Relaxed point defects in SrNbO3 (Pnma)

Each is one defect in a periodic cell, named by the atoms that it adds and removes. Nearby atoms may have rearranged, and its site needn't be the most stable one. Unless it was free, the lattice is the bulk crystal's, which may come from another functional.

One interstitial Si atom (Nb16O48SiSr16), relaxed in r2SCAN with the lattice free:
81
Lattice="5.7913 -7.9999 -5.7978 -5.6752 8.025 -5.7164 22.9775 -15.9929 -0.1977" pbc="T T T"
O 15.957 -11.621 -10.272
O 13.149 -8.295 -10.347
O 10.227 -7.965 -10.163
O 4.449 -3.89 -10.128
O 1.414 -0.182 -10
O 20.227 -13.998 -8.875
O 8.589 -5.998 -8.876
Sr 23.127 -18.051 -8.796
Nb 14.507 -11.958 -8.808
Nb 8.732 -7.99 -8.703
Sr 5.799 -1.985 -8.723
Nb 2.951 0.012 -8.663
Sr 17.448 -13.985 -8.593
O 14.659 -10.028 -8.576
O 2.986 -2.006 -8.375
O 21.78 -15.947 -7.572
O 15.894 -12.235 -7.36
O 18.78 -11.975 -7.406
O 18.859 -16.009 -7.321
O 4.416 -4.197 -7.275
O 10.15 -4.2 -7.325
O 7.28 -3.99 -7.305
O 7.354 -8.031 -7.189
O 10.019 -7.771 -7.196
Si 13.055 -7.806 -7.216
O 1.629 0.104 -7.162
O -1.331 3.917 -7.209
O 12.438 -6.288 -6.627
O 23.135 -18.077 -6.166
O 17.174 -9.996 -6.114
Sr 20.276 -14.043 -6.002
Nb 17.333 -11.987 -5.951
O 5.668 -1.986 -6.016
Sr 26.189 -21.891 -5.909
Nb 11.557 -11.942 -5.886
Sr 14.472 -10.091 -5.872
O 11.439 -10.001 -5.949
Sr 8.535 -5.956 -5.906
Nb 11.57 -4.213 -5.874
O 17.524 -14.009 -5.811
Nb 5.846 -3.969 -5.848
Sr 2.877 -2.053 -5.806
Nb 0.121 -0.059 -5.83
O 5.931 -6.001 -5.67
O 0.136 2.005 -5.705
Nb 11.306 -7.805 -5.637
O 10.78 -5.944 -5.021
O 21.623 -16.111 -4.772
O 15.708 -8.006 -4.684
O 24.51 -20.05 -4.574
O 15.875 -12.024 -4.496
O 12.989 -11.885 -4.471
O 18.744 -11.77 -4.519
O 9.895 -8.469 -4.374
O 4.409 -3.969 -4.373
O 7.286 -3.767 -4.437
O 1.485 -0.142 -4.334
O 12.736 -8.001 -4.192
O 20.173 -13.956 -3.426
Sr 23.022 -17.995 -3.169
Nb 20.267 -16.036 -3.179
Sr 17.244 -13.924 -3.206
O 8.533 -6.02 -3.178
Nb 20.155 -12.01 -3.089
Nb 14.406 -8.007 -3.075
Nb 14.411 -12.021 -3.038
O 14.499 -10.01 -2.997
Sr 5.803 -1.983 -2.987
Sr 0.066 2.042 -3.011
Sr 5.842 -6.017 -2.919
Nb 2.94 -4.015 -2.932
O 3.023 -1.999 -2.862
O 21.887 -15.804 -1.926
O 18.7 -11.994 -1.666
O 10.139 -7.788 -1.59
O 7.216 -4.043 -1.547
Nb 22.998 -16.025 -0.273
Sr 14.47 -10.03 -0.206
Nb 11.57 -8.03 -0.132
Sr 8.621 -6.023 -0.116
Sr 2.885 -2.044 -0.096
